Relaxed structures: TiN(001) on Ti-ended Ti3SiC2(0001) (312 MAX structure)

The metal film is strained to fit the substrate, and the learned potential PET-MAD placed it. DFT then relaxed the substrate's upper half and the film's two nearest planes, with the rest of the film rigid.

The substrate's slab alone (48 C, 24 Si and 72 Ti atoms), relaxed in r2SCAN+rVV10:
144
Lattice="4.5923 7.9541 0 -10.7154 2.6514 0 0 0 35.4735" pbc="T T F"
Si -7.655 2.65 5.5
Si -4.594 2.65 5.5
Si -1.532 2.65 5.5
Si 1.529 2.65 5.5
Si -6.125 5.301 5.5
Si -3.063 5.301 5.5
Si -0.002 5.301 5.5
Si 3.06 5.301 5.5
Si -4.594 7.952 5.5
Si -1.532 7.952 5.5
Si 1.529 7.952 5.5
Si 4.591 7.952 5.5
Ti -1.531 0.884 7.644
Ti -9.185 3.535 7.644
Ti -6.123 3.535 7.644
Ti -3.062 3.535 7.644
Ti 0 3.535 7.644
Ti -7.654 6.186 7.644
Ti -4.593 6.186 7.644
Ti -1.531 6.186 7.644
Ti 1.53 6.186 7.644
Ti -6.123 8.838 7.644
Ti -3.062 8.838 7.644
Ti 0 8.838 7.644
C -6.123 1.767 8.748
C -3.062 1.767 8.748
C 0 1.767 8.748
C -7.654 4.419 8.748
C -4.592 4.419 8.748
C -1.531 4.419 8.748
C 1.531 4.419 8.748
C -6.123 7.07 8.748
C -3.062 7.07 8.748
C 0 7.07 8.748
C 3.062 7.07 8.748
C -4.592 9.721 8.748
Ti 0 0 10.032
Ti -7.654 2.651 10.032
Ti -4.592 2.651 10.032
Ti -1.531 2.651 10.032
Ti 1.531 2.651 10.032
Ti -6.123 5.303 10.032
Ti -3.061 5.303 10.032
Ti 0 5.303 10.032
Ti 3.062 5.303 10.032
Ti -4.592 7.954 10.032
Ti -1.531 7.954 10.032
Ti 1.531 7.954 10.032
C -1.531 0.884 11.312
C -9.185 3.535 11.312
C -6.123 3.535 11.312
C -3.062 3.535 11.312
C 0 3.535 11.312
C -7.654 6.186 11.312
C -4.592 6.186 11.312
C -1.531 6.186 11.312
C 1.531 6.186 11.312
C -6.123 8.838 11.312
C -3.062 8.838 11.312
C 0 8.838 11.312
Ti -6.123 1.768 12.421
Ti -3.062 1.768 12.421
Ti 0 1.768 12.421
Ti -7.654 4.419 12.421
Ti -4.592 4.419 12.421
Ti -1.531 4.419 12.421
Ti 1.531 4.419 12.421
Ti -6.123 7.07 12.421
Ti -3.062 7.07 12.421
Ti 0 7.07 12.421
Ti 3.062 7.07 12.421
Ti -4.592 9.722 12.421
Si 0 0 14.446
Si -7.654 2.651 14.446
Si -4.592 2.651 14.446
Si -1.531 2.651 14.446
Si 1.531 2.651 14.446
Si -6.123 5.303 14.446
Si -3.062 5.303 14.446
Si 0 5.303 14.446
Si 3.062 5.303 14.446
Si -4.592 7.954 14.446
Si -1.531 7.954 14.446
Si 1.531 7.954 14.446
Ti -6.123 1.767 16.487
Ti -3.061 1.767 16.487
Ti 0 1.767 16.487
Ti -7.654 4.418 16.487
Ti -4.592 4.418 16.487
Ti -1.531 4.418 16.487
Ti 1.531 4.418 16.487
Ti -6.123 7.07 16.487
Ti -3.061 7.07 16.487
Ti 0 7.07 16.487
Ti 3.062 7.07 16.487
Ti -4.592 9.721 16.487
C -1.53 0.883 17.59
C -9.184 3.534 17.59
C -6.123 3.534 17.59
C -3.061 3.534 17.59
C 0 3.534 17.59
C -7.653 6.186 17.59
C -4.592 6.186 17.59
C -1.53 6.186 17.59
C 1.531 6.186 17.59
C -6.123 8.837 17.59
C -3.061 8.837 17.59
C 0 8.837 17.59
Ti 0.001 -0.001 18.853
Ti -7.653 2.651 18.853
Ti -4.592 2.651 18.853
Ti -1.53 2.651 18.853
Ti 1.532 2.651 18.853
Ti -6.122 5.302 18.853
Ti -3.061 5.302 18.853
Ti 0.001 5.302 18.853
Ti -7.653 7.953 18.853
Ti -4.592 7.953 18.853
Ti -1.53 7.953 18.853
Ti 1.532 7.953 18.853
C -6.122 1.767 20.187
C -3.061 1.767 20.187
C 0.001 1.767 20.187
C -7.653 4.418 20.187
C -4.591 4.418 20.187
C -1.53 4.418 20.187
C 1.532 4.418 20.187
C -6.122 7.069 20.187
C -3.061 7.069 20.187
C 0.001 7.069 20.187
C 3.062 7.069 20.187
C -4.591 9.721 20.187
Ti -1.53 0.883 21.218
Ti -9.184 3.534 21.218
Ti -6.122 3.534 21.218
Ti -3.06 3.534 21.218
Ti 0.001 3.534 21.218
Ti -7.653 6.186 21.218
Ti -4.591 6.186 21.218
Ti -1.53 6.186 21.218
Ti 1.532 6.186 21.218
Ti -6.122 8.837 21.218
Ti -3.06 8.837 21.218
Ti 0.001 8.837 21.218

The strained film alone (44 N and 44 Ti atoms), relaxed in r2SCAN+rVV10:
88
Lattice="4.5923 7.9541 0 -10.7154 2.6514 0 0 0 35.4735" pbc="T T F"
N -0.855 2.421 23.445
N -5.169 2.662 23.445
N -9.483 2.903 23.445
N 1.371 4.349 23.445
N -2.943 4.59 23.445
N -7.257 4.831 23.445
N 3.598 6.277 23.445
N -0.716 6.518 23.445
N -5.03 6.759 23.445
N 1.51 8.447 23.445
N -2.804 8.688 23.445
Ti -0.925 0.372 23.604
Ti 1.302 2.3 23.604
Ti -3.012 2.541 23.604
Ti -7.326 2.782 23.604
Ti -0.786 4.47 23.604
Ti -5.1 4.711 23.604
Ti 1.441 6.398 23.604
Ti -2.873 6.639 23.604
Ti -7.187 6.88 23.604
Ti -0.646 8.567 23.604
Ti -4.96 8.808 23.604
N -0.925 0.372 25.602
N 1.302 2.3 25.602
Ti -0.855 2.421 25.613
N -3.012 2.541 25.602
Ti -5.169 2.662 25.613
N -7.326 2.782 25.602
Ti -9.483 2.903 25.613
Ti 1.372 4.349 25.613
N -0.785 4.47 25.602
Ti -2.942 4.59 25.613
N -5.099 4.711 25.602
Ti -7.256 4.831 25.613
Ti 3.598 6.277 25.613
N 1.441 6.398 25.602
Ti -0.716 6.518 25.613
N -2.873 6.639 25.602
Ti -5.03 6.76 25.613
N -7.187 6.88 25.602
Ti 1.511 8.447 25.613
N -0.646 8.567 25.602
Ti -2.803 8.688 25.613
N -4.96 8.808 25.602
Ti -0.926 0.372 27.732
Ti 1.301 2.3 27.732
N -0.856 2.421 27.732
Ti -3.013 2.541 27.732
N -5.17 2.662 27.732
Ti -7.327 2.782 27.732
N -9.484 2.903 27.732
N 1.37 4.349 27.732
Ti -0.787 4.47 27.732
N -2.944 4.59 27.732
Ti -5.101 4.711 27.732
N -7.257 4.831 27.732
N 3.597 6.277 27.732
Ti 1.44 6.398 27.732
N -0.717 6.518 27.732
Ti -2.874 6.639 27.732
N -5.031 6.759 27.732
Ti -7.188 6.88 27.732
N 1.51 8.447 27.732
Ti -0.647 8.567 27.732
N -2.804 8.688 27.732
Ti -4.961 8.808 27.732
N -0.926 0.372 29.844
N 1.301 2.3 29.844
Ti -0.856 2.421 29.844
N -3.013 2.541 29.844
Ti -5.17 2.662 29.844
N -7.327 2.782 29.844
Ti -9.484 2.903 29.844
Ti 1.37 4.349 29.844
N -0.787 4.47 29.844
Ti -2.944 4.59 29.844
N -5.101 4.711 29.844
Ti -7.258 4.831 29.844
Ti 3.597 6.277 29.844
N 1.44 6.398 29.844
Ti -0.717 6.518 29.844
N -2.874 6.639 29.844
Ti -5.031 6.759 29.844
N -7.188 6.88 29.844
Ti 1.51 8.447 29.844
N -0.647 8.567 29.844
Ti -2.804 8.688 29.844
N -4.961 8.808 29.844
